Relaxed structures: P6222 TaGe2(10-11) on P63mc AlN(10-10)

2 cells of TaGe2(10-11) on 5 of AlN(10-10), with [1-210] along [0001]; the film is strained by +0.5% and −2.8% in the plane and +1.0% along its normal. The learned potential PET-MAD placed the film on the substrate, for up to three pairs of terminations. DFT then relaxed up to 6 Å on each side of the interface, with the rest of the substrate held and the rest of the film rigid, and the same atoms of each slab alone.

The interface (70 Al, 48 Ge, 70 N and 24 Ta atoms), relaxed in r2SCAN+rVV10:
212
Lattice="0 4.9718 0 -15.5079 0 0 0 0 46.08" pbc="T T F"
N -12.408 3.088 6.565
N -9.306 3.088 6.565
N -6.205 3.088 6.565
N -3.103 3.088 6.565
N -0.002 3.088 6.565
Al -12.409 4.838 6.761
Al -9.308 4.838 6.761
Al -6.206 4.838 6.761
Al -3.104 4.838 6.761
Al -0.003 4.838 6.761
Al -13.958 2.504 7.331
Al -10.856 2.504 7.331
Al -7.755 2.504 7.331
Al -4.653 2.504 7.331
Al -1.552 2.504 7.331
N -13.96 0.605 7.394
N -10.858 0.605 7.394
N -7.757 0.605 7.394
N -4.655 0.605 7.394
N -1.553 0.605 7.394
N -13.958 3.065 9.204
N -10.857 3.065 9.204
N -7.755 3.065 9.204
N -4.654 3.065 9.204
N -1.552 3.065 9.204
Al -13.958 4.949 9.24
Al -10.857 4.949 9.24
Al -7.755 4.949 9.24
Al -4.654 4.949 9.24
Al -1.552 4.949 9.24
N -12.408 0.586 10.09
N -9.306 0.586 10.09
N -6.205 0.586 10.09
N -3.103 0.586 10.09
N -0.002 0.586 10.09
Al -12.407 2.49 10.086
Al -9.306 2.49 10.086
Al -6.204 2.49 10.086
Al -3.103 2.49 10.086
Al -0.001 2.49 10.086
N -12.406 3.066 11.885
N -9.305 3.066 11.885
N -6.203 3.066 11.885
N -3.102 3.066 11.885
N 0 3.066 11.885
Al -12.406 4.963 11.885
Al -9.305 4.963 11.885
Al -6.203 4.963 11.885
Al -3.102 4.963 11.885
Al 0 4.963 11.885
N -13.957 0.58 12.78
N -10.855 0.58 12.78
N -7.754 0.58 12.78
N -4.652 0.58 12.78
N -1.551 0.58 12.78
Al -13.957 2.478 12.78
Al -10.855 2.478 12.78
Al -7.754 2.478 12.78
Al -4.652 2.478 12.78
Al -1.551 2.478 12.78
N -13.957 3.066 14.571
N -10.855 3.066 14.571
N -7.754 3.066 14.571
N -4.652 3.066 14.571
N -1.551 3.066 14.571
Al -13.957 4.963 14.571
Al -10.855 4.963 14.571
Al -7.754 4.963 14.571
Al -4.652 4.963 14.571
Al -1.551 4.963 14.571
N -12.406 0.58 15.466
N -9.305 0.58 15.466
N -6.203 0.58 15.466
N -3.102 0.58 15.466
N 0 0.58 15.466
Al -12.406 2.478 15.466
Al -9.305 2.478 15.466
Al -6.203 2.478 15.466
Al -3.102 2.478 15.466
Al 0 2.478 15.466
N -12.406 3.066 17.257
N -9.305 3.066 17.257
N -6.203 3.066 17.257
N -3.102 3.066 17.257
N 0 3.066 17.257
Al -12.406 4.963 17.257
Al -9.305 4.963 17.257
Al -6.203 4.963 17.257
Al -3.102 4.963 17.257
Al 0 4.963 17.257
N -13.957 0.58 18.152
N -10.855 0.58 18.152
N -7.754 0.58 18.152
N -4.652 0.58 18.152
N -1.551 0.58 18.152
Al -13.957 2.478 18.152
Al -10.855 2.478 18.152
Al -7.754 2.478 18.152
Al -4.652 2.478 18.152
Al -1.551 2.478 18.152
N -13.949 3.057 19.934
N -10.851 3.07 19.933
N -1.588 3.059 19.932
Al -13.978 4.953 19.933
Al -10.857 4.964 19.927
Al -1.572 4.954 19.946
N -7.716 3.071 19.951
N -4.645 3.06 19.97
Al -7.719 4.971 19.95
Al -4.644 4.963 19.977
N -12.423 0.572 20.808
N -9.297 0.6 20.784
N -0.019 0.567 20.826
Al -12.39 2.464 20.819
Al -9.286 2.488 20.797
Al -0.025 2.454 20.761
N -6.188 0.577 20.911
N -3.094 0.565 20.897
Al -6.178 2.481 20.9
Al -3.109 2.468 20.9
Al -9.294 0.021 22.549
N -0.029 3.059 22.495
N -12.372 3.05 22.634
N -9.289 3.12 22.559
Al -12.454 4.934 22.578
Al -0.058 4.936 22.638
N -3.093 3.044 22.731
N -6.154 3.076 22.725
Al -3.056 4.941 22.717
Al -6.166 4.97 22.744
Al -13.977 2.423 23.343
N -10.891 0.627 23.357
N -13.989 0.528 23.464
N -7.785 0.675 23.471
Al -1.49 2.427 23.512
Al -7.78 2.572 23.521
N -4.598 0.548 23.618
N -1.533 0.568 23.634
Al -10.772 2.509 23.566
Al -4.622 2.457 23.741
Ge -10.95 4.774 25.069
Ge -8.455 0.735 25.324
Ge -15.128 2.757 25.389
Ge -4.014 0.107 25.517
Ge -14.269 0.353 25.48
Ta -1.447 1.089 26.102
Ge -6.751 3.085 26.054
Ta -9.261 3.297 26.287
Ta -4.485 2.37 26.877
Ge -2.221 3.582 26.909
Ta -12.348 4.833 27.17
Ge -10.166 1.151 27.539
Ta -7.489 1.021 27.698
Ta -15.206 3.768 27.651
Ge -5.237 4.774 27.858
Ge -13.049 2.299 27.987
Ge -2.995 1.103 28.642
Ge -0.412 1.22 28.576
Ge -10.779 3.466 28.703
Ge -8.177 3.537 28.705
Ge -5.984 2.32 29.347
Ge -13.784 4.896 29.447
Ge -1.226 3.671 29.835
Ge -8.962 1.109 29.917
Ta -3.807 3.615 29.909
Ta -11.555 1.119 29.992
Ta -14.509 2.371 30.57
Ta -6.731 4.832 30.569
Ta -1.921 1.137 31.14
Ta -9.675 3.622 31.14
Ge -4.527 1.156 31.169
Ge -12.281 3.642 31.169
Ge -7.462 2.352 31.737
Ge -15.216 4.838 31.737
Ge -13.016 1.116 32.367
Ge -10.427 1.114 32.363
Ge -5.263 3.602 32.367
Ge -2.673 3.6 32.363
Ge -0.475 2.353 32.993
Ge -8.229 4.839 32.993
Ta -6.011 1.137 33.588
Ge -3.409 1.149 33.557
Ta -13.765 3.623 33.588
Ge -11.163 3.635 33.557
Ta -8.953 2.359 34.165
Ta -1.199 4.845 34.165
Ta -11.873 1.143 34.776
Ge -14.5 1.162 34.803
Ge -6.746 3.647 34.803
Ta -4.12 3.629 34.776
Ge -1.949 2.333 35.397
Ge -9.703 4.819 35.397
Ge -7.522 1.119 36.018
Ge -4.891 1.084 35.985
Ge -15.276 3.605 36.018
Ge -12.645 3.57 35.985
Ge -10.398 2.292 36.776
Ge -2.644 4.778 36.776
Ta -0.435 1.113 37.138
Ta -8.189 3.599 37.138
Ge -13.325 1.179 37.156
Ge -5.571 3.665 37.156
Ta -3.435 2.334 37.786
Ta -11.189 4.82 37.786
Ta -6.406 1.18 38.355
Ta -14.16 3.666 38.355
Ge -8.937 0.846 38.639
Ge -1.183 3.332 38.639
Ge -11.776 2.39 39.078
Ge -4.022 4.876 39.078
Ge -14.235 1.161 39.519
Ge -6.481 3.647 39.519

The strained slab of P6222 TaGe2(10-11) alone (48 Ge and 24 Ta atoms), relaxed in r2SCAN+rVV10:
72
Lattice="0 4.9718 0 -15.5079 0 0 0 0 28" pbc="T T F"
Ge -9.213 1.143 6.806
Ge -1.458 3.629 6.806
Ge -11.682 2.312 7.251
Ge -3.927 4.798 7.251
Ge -14.551 0.693 7.731
Ge -6.798 3.179 7.731
Ta -1.555 1.155 7.997
Ta -9.309 3.64 7.997
Ta -4.518 2.233 8.581
Ta -12.271 4.719 8.581
Ta -7.524 0.962 9.219
Ge -10.156 1.125 9.171
Ta -15.278 3.447 9.219
Ge -2.402 3.611 9.17
Ge -13.053 2.204 9.547
Ge -5.299 4.69 9.547
Ge -0.437 0.977 10.336
Ge -8.191 3.463 10.336
Ge -3.064 0.967 10.35
Ge -10.818 3.453 10.35
Ge -6.018 2.208 10.971
Ge -13.772 4.694 10.971
Ta -11.599 1.044 11.575
Ge -8.968 1.033 11.555
Ta -3.845 3.53 11.575
Ge -1.214 3.519 11.555
Ta -14.51 2.232 12.184
Ta -6.756 4.718 12.184
Ge -4.545 1.037 12.804
Ta -1.939 1.018 12.775
Ge -12.299 3.523 12.804
Ta -9.693 3.503 12.775
Ge -7.48 2.233 13.372
Ge -15.234 4.719 13.372
Ge -13.034 0.997 14.002
Ge -10.444 0.995 13.999
Ge -5.28 3.483 14.002
Ge -2.69 3.481 13.999
Ge -0.492 2.234 14.628
Ge -8.246 4.72 14.628
Ta -6.029 1.018 15.223
Ge -3.426 1.03 15.192
Ta -13.783 3.504 15.223
Ge -11.18 3.516 15.192
Ta -8.97 2.24 15.801
Ta -1.216 4.726 15.801
Ge -14.518 1.043 16.438
Ta -11.891 1.024 16.411
Ge -6.764 3.529 16.438
Ta -4.137 3.51 16.411
Ge -1.966 2.214 17.033
Ge -9.72 4.7 17.033
Ge -4.908 0.965 17.62
Ge -12.662 3.451 17.62
Ge -7.54 1 17.654
Ge -15.294 3.486 17.654
Ge -10.416 2.173 18.411
Ge -2.662 4.659 18.411
Ta -0.452 0.994 18.773
Ge -13.343 1.06 18.791
Ta -8.206 3.48 18.773
Ge -5.589 3.546 18.791
Ta -3.452 2.215 19.421
Ta -11.206 4.701 19.421
Ta -6.423 1.061 19.99
Ta -14.177 3.547 19.99
Ge -8.954 0.727 20.275
Ge -1.2 3.213 20.275
Ge -11.794 2.272 20.714
Ge -4.04 4.757 20.714
Ge -14.252 1.042 21.154
Ge -6.498 3.528 21.154

The interface (70 Al, 48 Ge, 70 N and 24 Ta atoms), relaxed in r2SCAN+rVV10:
212
Lattice="0 4.9718 0 -15.5079 0 0 0 0 46.08" pbc="T T F"
N -12.408 3.088 6.765
N -9.306 3.088 6.765
N -6.205 3.088 6.765
N -3.103 3.088 6.765
N -0.002 3.088 6.765
Al -12.409 4.838 6.961
Al -9.308 4.838 6.961
Al -6.206 4.838 6.961
Al -3.104 4.838 6.961
Al -0.003 4.838 6.961
Al -13.958 2.504 7.531
Al -10.856 2.504 7.531
Al -7.755 2.504 7.531
Al -4.653 2.504 7.531
Al -1.552 2.504 7.531
N -13.96 0.605 7.594
N -10.858 0.605 7.594
N -7.757 0.605 7.594
N -4.655 0.605 7.594
N -1.553 0.605 7.594
N -13.958 3.065 9.404
N -10.857 3.065 9.404
N -7.755 3.065 9.404
N -4.654 3.065 9.404
N -1.552 3.065 9.404
Al -13.958 4.949 9.44
Al -10.857 4.949 9.44
Al -7.755 4.949 9.44
Al -4.654 4.949 9.44
Al -1.552 4.949 9.44
N -12.408 0.586 10.29
N -9.306 0.586 10.29
N -6.205 0.586 10.29
N -3.103 0.586 10.29
N -0.002 0.586 10.29
Al -12.407 2.49 10.286
Al -9.306 2.49 10.286
Al -6.204 2.49 10.286
Al -3.103 2.49 10.286
Al -0.001 2.49 10.286
N -12.406 3.066 12.085
N -9.305 3.066 12.085
N -6.203 3.066 12.085
N -3.102 3.066 12.085
N 0 3.066 12.085
Al -12.406 4.963 12.085
Al -9.305 4.963 12.085
Al -6.203 4.963 12.085
Al -3.102 4.963 12.085
Al 0 4.963 12.085
N -13.957 0.58 12.98
N -10.855 0.58 12.98
N -7.754 0.58 12.98
N -4.652 0.58 12.98
N -1.551 0.58 12.98
Al -13.957 2.478 12.98
Al -10.855 2.478 12.98
Al -7.754 2.478 12.98
Al -4.652 2.478 12.98
Al -1.551 2.478 12.98
N -13.957 3.066 14.771
N -10.855 3.066 14.771
N -7.754 3.066 14.771
N -4.652 3.066 14.771
N -1.551 3.066 14.771
Al -13.957 4.963 14.771
Al -10.855 4.963 14.771
Al -7.754 4.963 14.771
Al -4.652 4.963 14.771
Al -1.551 4.963 14.771
N -12.406 0.58 15.666
N -9.305 0.58 15.666
N -6.203 0.58 15.666
N -3.102 0.58 15.666
N 0 0.58 15.666
Al -12.406 2.478 15.666
Al -9.305 2.478 15.666
Al -6.203 2.478 15.666
Al -3.102 2.478 15.666
Al 0 2.478 15.666
N -12.406 3.066 17.457
N -9.305 3.066 17.457
N -6.203 3.066 17.457
N -3.102 3.066 17.457
N 0 3.066 17.457
Al -12.406 4.963 17.457
Al -9.305 4.963 17.457
Al -6.203 4.963 17.457
Al -3.102 4.963 17.457
Al 0 4.963 17.457
N -13.957 0.58 18.352
N -10.855 0.58 18.352
N -7.754 0.58 18.352
N -4.652 0.58 18.352
N -1.551 0.58 18.352
Al -13.957 2.478 18.352
Al -10.855 2.478 18.352
Al -7.754 2.478 18.352
Al -4.652 2.478 18.352
Al -1.551 2.478 18.352
Al -13.963 0.005 20.142
Al -10.866 0.011 20.137
N -13.972 3.08 20.141
N -10.86 3.086 20.134
N -7.732 3.066 20.146
Al -4.634 4.951 20.146
Al -1.558 4.957 20.145
N -4.629 3.051 20.162
N -1.563 3.06 20.153
Al -7.75 4.967 20.152
N -12.418 0.614 21.017
N -9.314 0.602 21.011
N -6.175 0.565 21.042
N -0.017 0.59 21.026
Al -12.415 2.504 21.022
Al -9.304 2.493 21.007
Al -6.185 2.46 21.043
Al -0.007 2.481 21.035
N -3.096 0.553 21.087
Al -3.088 2.454 21.084
Al -9.376 0.047 22.821
Al -0.016 0.004 22.811
Al -12.393 0.076 22.837
N -9.292 3.125 22.78
N -0.026 3.1 22.827
N -12.415 3.167 22.8
Al -6.157 4.937 22.827
N -6.16 3.034 22.854
N -3.063 3.016 22.918
Al -3.073 4.917 22.888
N -7.756 0.609 23.566
N -13.988 0.713 23.582
Al -10.836 2.529 23.622
N -10.897 0.696 23.686
Al -7.765 2.473 23.689
Al -13.954 2.614 23.711
N -4.617 0.509 23.81
N -1.52 0.549 23.768
Al -4.635 2.43 23.805
Al -1.489 2.433 23.825
Ge -7.706 4.567 25.25
Ge -14.147 0.737 25.506
Ge -1.736 4.741 25.676
Ta -4.432 0.068 25.896
Ta -11.769 1.987 26.145
Ge -9.232 2.354 26.071
Ge -4.929 2.595 26.394
Ta -14.863 3.279 26.603
Ge -12.508 4.465 26.877
Ta -7.043 1.157 27.074
Ta -2.367 2.191 27.188
Ta -9.952 4.756 27.288
Ge -0.186 0.842 27.613
Ge -7.723 3.571 27.976
Ge -3.019 4.705 28.3
Ge -13.419 2.096 28.428
Ge -10.799 2.197 28.504
Ge -5.519 4.782 28.514
Ge -0.896 3.371 29.017
Ge -8.653 0.994 29.203
Ge -3.8 2.231 29.508
Ta -14.173 4.642 29.575
Ge -11.561 4.712 29.561
Ta -6.392 2.191 29.742
Ta -1.609 0.895 30.263
Ta -9.353 3.461 30.317
Ge -14.913 2.208 30.854
Ta -12.292 2.207 30.86
Ge -7.122 4.726 30.938
Ta -4.501 4.691 30.892
Ge -10.062 0.918 31.462
Ge -2.308 3.404 31.462
Ge -7.863 2.168 32.092
Ge -5.273 2.166 32.089
Ge -13.027 4.652 32.089
Ge -0.109 4.654 32.092
Ge -3.075 0.919 32.719
Ge -10.829 3.405 32.719
Ge -13.763 2.201 33.283
Ta -0.858 2.189 33.313
Ta -8.611 4.675 33.313
Ge -6.009 4.687 33.283
Ta -11.559 0.93 33.916
Ta -3.805 3.416 33.916
Ge -9.345 2.211 34.55
Ta -6.74 2.183 34.485
Ta -14.494 4.669 34.485
Ge -1.591 4.697 34.55
Ge -4.569 0.918 35.13
Ge -12.323 3.404 35.13
Ge -15.248 2.142 35.715
Ge -7.494 4.628 35.715
Ge -2.377 2.168 35.761
Ge -10.13 4.654 35.761
Ge -13.045 0.862 36.434
Ge -5.291 3.348 36.434
Ta -10.834 2.183 36.853
Ta -3.08 4.669 36.853
Ge -8.235 2.196 36.97
Ge -0.481 4.682 36.97
Ta -6.013 0.92 37.523
Ta -13.767 3.406 37.523
Ta -1.191 2.204 38.076
Ta -8.945 4.69 38.076
Ge -3.786 2.193 38.388
Ge -11.54 4.679 38.388
Ge -14.529 0.842 38.819
Ge -6.775 3.328 38.819
Ge -9.48 2.189 39.34
Ge -12.134 2.257 39.345
Ge -4.38 4.743 39.345
Ge -1.726 4.675 39.34

The strained slab of P6222 TaGe2(10-11) alone (48 Ge and 24 Ta atoms), relaxed in r2SCAN+rVV10:
72
Lattice="0 4.9718 0 -15.5079 0 0 0 0 28" pbc="T T F"
Ge -14.179 1.218 6.954
Ge -6.62 3.68 6.955
Ge -4.686 2.291 7.51
Ge -1.596 4.571 7.545
Ge -9.336 2.043 7.551
Ta -11.874 2.334 7.84
Ta -4.133 4.822 7.793
Ta -7.002 1.044 8.28
Ta -14.853 3.51 8.396
Ge -12.613 4.834 8.453
Ta -2.392 2.264 8.898
Ta -10.046 4.692 8.943
Ge -0.09 1.031 9.228
Ge -7.718 3.482 9.323
Ge -13.376 2.21 10.102
Ge -10.761 2.234 10.125
Ge -3.036 4.754 10.088
Ge -5.594 4.855 10.114
Ge -8.592 0.983 10.699
Ge -0.888 3.463 10.715
Ge -3.86 2.321 11.139
Ge -11.571 4.783 11.186
Ta -14.175 4.739 11.251
Ta -6.435 2.276 11.364
Ta -1.617 1.004 11.938
Ta -9.344 3.492 11.921
Ge -14.9 2.28 12.51
Ta -12.282 2.269 12.525
Ge -7.141 4.782 12.525
Ta -4.523 4.763 12.537
Ge -10.062 0.983 13.096
Ge -2.308 3.468 13.096
Ge -7.862 2.233 13.726
Ge -5.272 2.23 13.722
Ge -13.026 4.716 13.722
Ge -0.108 4.719 13.726
Ge -3.074 0.984 14.352
Ge -10.828 3.47 14.352
Ge -13.762 2.266 14.916
Ta -0.857 2.254 14.947
Ta -8.611 4.74 14.947
Ge -6.008 4.752 14.916
Ta -11.558 0.995 15.55
Ta -3.804 3.481 15.55
Ta -6.739 2.248 16.118
Ta -14.493 4.734 16.118
Ge -9.344 2.276 16.183
Ge -1.59 4.761 16.183
Ge -4.569 0.982 16.763
Ge -12.322 3.468 16.763
Ge -15.247 2.206 17.348
Ge -7.493 4.692 17.348
Ge -2.376 2.233 17.395
Ge -10.13 4.719 17.395
Ge -13.044 0.926 18.068
Ge -5.29 3.412 18.068
Ta -10.833 2.248 18.487
Ta -3.079 4.734 18.487
Ge -8.235 2.261 18.604
Ge -0.481 4.747 18.604
Ta -6.012 0.985 19.156
Ta -13.766 3.471 19.156
Ta -1.19 2.268 19.709
Ta -8.944 4.754 19.709
Ge -3.785 2.258 20.022
Ge -11.539 4.744 20.022
Ge -14.528 0.906 20.452
Ge -6.774 3.392 20.452
Ge -12.134 2.321 20.978
Ge -9.479 2.253 20.974
Ge -1.725 4.739 20.974
Ge -4.38 4.807 20.978

The interface (70 Al, 48 Ge, 70 N and 24 Ta atoms), relaxed in r2SCAN+rVV10:
212
Lattice="0 4.9718 0 -15.5079 0 0 0 0 46.08" pbc="T T F"
N -12.408 3.088 6.582
N -9.306 3.088 6.582
N -6.205 3.088 6.582
N -3.103 3.088 6.582
N -0.002 3.088 6.582
Al -12.409 4.838 6.778
Al -9.308 4.838 6.778
Al -6.206 4.838 6.778
Al -3.104 4.838 6.778
Al -0.003 4.838 6.778
Al -13.958 2.504 7.348
Al -10.856 2.504 7.348
Al -7.755 2.504 7.348
Al -4.653 2.504 7.348
Al -1.552 2.504 7.348
N -13.96 0.605 7.411
N -10.858 0.605 7.411
N -7.757 0.605 7.411
N -4.655 0.605 7.411
N -1.553 0.605 7.411
N -13.958 3.065 9.221
N -10.857 3.065 9.221
N -7.755 3.065 9.221
N -4.654 3.065 9.221
N -1.552 3.065 9.221
Al -13.958 4.949 9.257
Al -10.857 4.949 9.257
Al -7.755 4.949 9.257
Al -4.654 4.949 9.257
Al -1.552 4.949 9.257
N -12.408 0.586 10.108
N -9.306 0.586 10.108
N -6.205 0.586 10.108
N -3.103 0.586 10.108
N -0.002 0.586 10.108
Al -12.407 2.49 10.104
Al -9.306 2.49 10.104
Al -6.204 2.49 10.104
Al -3.103 2.49 10.104
Al -0.001 2.49 10.104
N -12.406 3.066 11.902
N -9.305 3.066 11.902
N -6.203 3.066 11.902
N -3.102 3.066 11.902
N 0 3.066 11.902
Al -12.406 4.963 11.902
Al -9.305 4.963 11.902
Al -6.203 4.963 11.902
Al -3.102 4.963 11.902
Al 0 4.963 11.902
N -13.957 0.58 12.797
N -10.855 0.58 12.797
N -7.754 0.58 12.797
N -4.652 0.58 12.797
N -1.551 0.58 12.797
Al -13.957 2.478 12.797
Al -10.855 2.478 12.797
Al -7.754 2.478 12.797
Al -4.652 2.478 12.797
Al -1.551 2.478 12.797
N -13.957 3.066 14.588
N -10.855 3.066 14.588
N -7.754 3.066 14.588
N -4.652 3.066 14.588
N -1.551 3.066 14.588
Al -13.957 4.963 14.588
Al -10.855 4.963 14.588
Al -7.754 4.963 14.588
Al -4.652 4.963 14.588
Al -1.551 4.963 14.588
N -12.406 0.58 15.483
N -9.305 0.58 15.483
N -6.203 0.58 15.483
N -3.102 0.58 15.483
N 0 0.58 15.483
Al -12.406 2.478 15.483
Al -9.305 2.478 15.483
Al -6.203 2.478 15.483
Al -3.102 2.478 15.483
Al 0 2.478 15.483
N -12.406 3.066 17.274
N -9.305 3.066 17.274
N -6.203 3.066 17.274
N -3.102 3.066 17.274
N 0 3.066 17.274
Al -12.406 4.963 17.274
Al -9.305 4.963 17.274
Al -6.203 4.963 17.274
Al -3.102 4.963 17.274
Al 0 4.963 17.274
N -13.957 0.58 18.169
N -10.855 0.58 18.169
N -7.754 0.58 18.169
N -4.652 0.58 18.169
N -1.551 0.58 18.169
Al -13.957 2.478 18.169
Al -10.855 2.478 18.169
Al -7.754 2.478 18.169
Al -4.652 2.478 18.169
Al -1.551 2.478 18.169
Al -4.662 4.956 19.947
Al -1.539 4.958 19.947
Al -13.94 0.004 19.973
Al -10.85 0.003 19.972
N -13.943 3.075 19.966
N -10.849 3.075 19.977
N -7.762 3.071 19.962
N -4.662 3.06 19.963
N -1.539 3.063 19.959
Al -7.761 4.966 19.958
N -15.502 0.59 20.85
N -6.212 0.58 20.837
N -3.099 0.567 20.803
Al -3.099 2.456 20.83
N -12.388 0.597 20.892
N -9.302 0.592 20.874
Al -15.495 2.485 20.856
Al -12.401 2.495 20.878
Al -9.296 2.49 20.881
Al -6.218 2.473 20.859
Al 0 0.005 22.639
N -3.094 3.033 22.615
Al -3.111 4.936 22.57
Al -6.216 4.966 22.625
Al -12.367 0.026 22.705
Al -9.278 0.013 22.671
N -15.493 3.096 22.651
N -12.398 3.114 22.683
N -9.285 3.099 22.693
N -6.234 3.072 22.655
N -4.646 0.589 23.427
N -7.729 0.622 23.523
N -1.578 0.563 23.47
N -13.958 0.677 23.463
Al -1.532 2.438 23.545
Al -4.663 2.462 23.528
N -10.804 0.628 23.59
Al -10.845 2.516 23.557
Al -7.749 2.503 23.641
Al -13.955 2.561 23.591
Ge -4.593 4.454 25.135
Ge -1.964 4.519 25.152
Ge -13.849 0.565 25.414
Ge -7.745 0.032 25.49
Ge -10.277 0.433 25.572
Ge -0.249 2.485 26.015
Ge -10.901 2.971 26.017
Ge -3.084 1.156 26.835
Ta -13.386 3.459 26.791
Ta -5.663 1.169 26.888
Ta -8.524 2.343 27.187
Ta -0.754 4.946 27.402
Ge -6.369 3.692 27.727
Ta -11.496 1.175 27.919
Ge -14.093 1.198 28.015
Ta -3.776 3.626 28.105
Ge -9.277 4.751 28.337
Ge -1.507 2.441 28.44
Ge -7.167 1.099 29.116
Ge -14.784 3.609 29.15
Ge -12.13 3.649 29.051
Ge -4.528 1.113 29.22
Ge -10.007 2.342 29.712
Ge -2.287 4.902 29.808
Ge -12.964 1.185 30.345
Ge -5.268 3.672 30.299
Ta -0.081 1.178 30.386
Ta -7.856 3.661 30.392
Ta -3.013 2.4 30.977
Ta -10.767 4.886 30.977
Ge -8.572 1.193 31.606
Ta -5.966 1.173 31.577
Ta -13.72 3.659 31.577
Ge -0.818 3.679 31.606
Ge -11.507 2.388 32.173
Ge -3.753 4.874 32.173
Ge -14.471 1.15 32.8
Ge -1.553 1.153 32.804
Ge -9.307 3.638 32.804
Ge -6.717 3.636 32.8
Ge -4.519 2.39 33.43
Ge -12.273 4.876 33.43
Ta -10.056 1.174 34.025
Ge -7.453 1.186 33.994
Ge -15.207 3.672 33.994
Ta -2.302 3.66 34.025
Ta -13.001 2.403 34.59
Ta -5.247 4.889 34.59
Ta -0.43 1.184 35.221
Ta -8.184 3.67 35.221
Ge -3.023 1.208 35.314
Ge -10.777 3.694 35.314
Ge -6.003 2.376 35.812
Ge -13.757 4.862 35.812
Ge -11.583 1.173 36.408
Ge -8.959 1.175 36.406
Ge -3.829 3.659 36.408
Ge -1.205 3.661 36.406
Ge -14.537 2.351 37.276
Ge -6.783 4.837 37.276
Ta -4.528 1.154 37.57
Ta -12.282 3.64 37.57
Ge -1.971 1.223 38.069
Ge -9.725 3.709 38.069
Ta -7.488 2.384 38.181
Ta -15.242 4.87 38.181
Ta -10.473 1.226 38.67
Ta -2.719 3.712 38.67
Ge -12.987 0.907 39.037
Ge -5.233 3.393 39.037
Ge -8.187 0.13 39.541
Ge -0.433 2.616 39.541

The strained slab of P6222 TaGe2(10-11) alone (48 Ge and 24 Ta atoms), relaxed in r2SCAN+rVV10:
72
Lattice="0 4.9718 0 -15.5079 0 0 0 0 28" pbc="T T F"
Ge -10.208 1.305 6.94
Ge -2.453 3.794 6.939
Ge -12.77 1.232 6.972
Ge -5.014 3.717 6.972
Ge -7.837 0.017 7.46
Ge -0.083 2.503 7.46
Ge -3.009 1.159 7.979
Ge -10.762 3.644 7.977
Ta -5.57 1.257 8.244
Ta -13.324 3.743 8.244
Ta -8.537 2.427 8.808
Ta -0.783 4.913 8.809
Ge -14.084 1.257 9.31
Ge -6.33 3.743 9.309
Ta -11.465 1.198 9.481
Ta -3.711 3.684 9.481
Ge -1.484 2.396 9.836
Ge -9.238 4.881 9.835
Ge -7.038 1.169 10.593
Ge -4.42 1.192 10.578
Ge -14.792 3.655 10.593
Ge -12.173 3.677 10.577
Ge -9.992 2.443 11.221
Ge -2.238 4.928 11.222
Ge -12.951 1.248 11.772
Ta -0.054 1.237 11.843
Ta -7.808 3.723 11.843
Ge -5.197 3.734 11.772
Ta -2.974 2.451 12.434
Ta -10.728 4.937 12.434
Ta -5.927 1.224 13.033
Ta -13.681 3.709 13.033
Ge -8.533 1.243 13.062
Ge -0.779 3.729 13.062
Ge -11.468 2.439 13.63
Ge -3.714 4.925 13.63
Ge -14.432 1.201 14.256
Ge -1.514 1.203 14.26
Ge -9.268 3.689 14.26
Ge -6.678 3.687 14.256
Ge -4.481 2.44 14.886
Ge -12.235 4.926 14.886
Ge -7.414 1.236 15.45
Ge -15.168 3.722 15.45
Ta -10.017 1.224 15.481
Ta -2.263 3.71 15.481
Ta -12.963 2.453 16.046
Ta -5.209 4.939 16.046
Ta -0.391 1.235 16.677
Ta -8.145 3.721 16.677
Ge -2.984 1.259 16.77
Ge -10.738 3.745 16.77
Ge -5.965 2.427 17.268
Ge -13.719 4.913 17.268
Ge -11.544 1.224 17.864
Ge -8.92 1.226 17.863
Ge -3.79 3.71 17.864
Ge -1.166 3.712 17.863
Ge -14.499 2.402 18.732
Ge -6.745 4.888 18.732
Ta -4.489 1.205 19.027
Ta -12.243 3.691 19.027
Ge -1.932 1.273 19.525
Ge -9.686 3.759 19.525
Ta -7.45 2.435 19.637
Ta -15.204 4.92 19.637
Ta -10.434 1.277 20.126
Ta -2.68 3.763 20.126
Ge -12.949 0.958 20.493
Ge -5.195 3.444 20.493
Ge -8.149 0.181 20.997
Ge -0.395 2.666 20.997
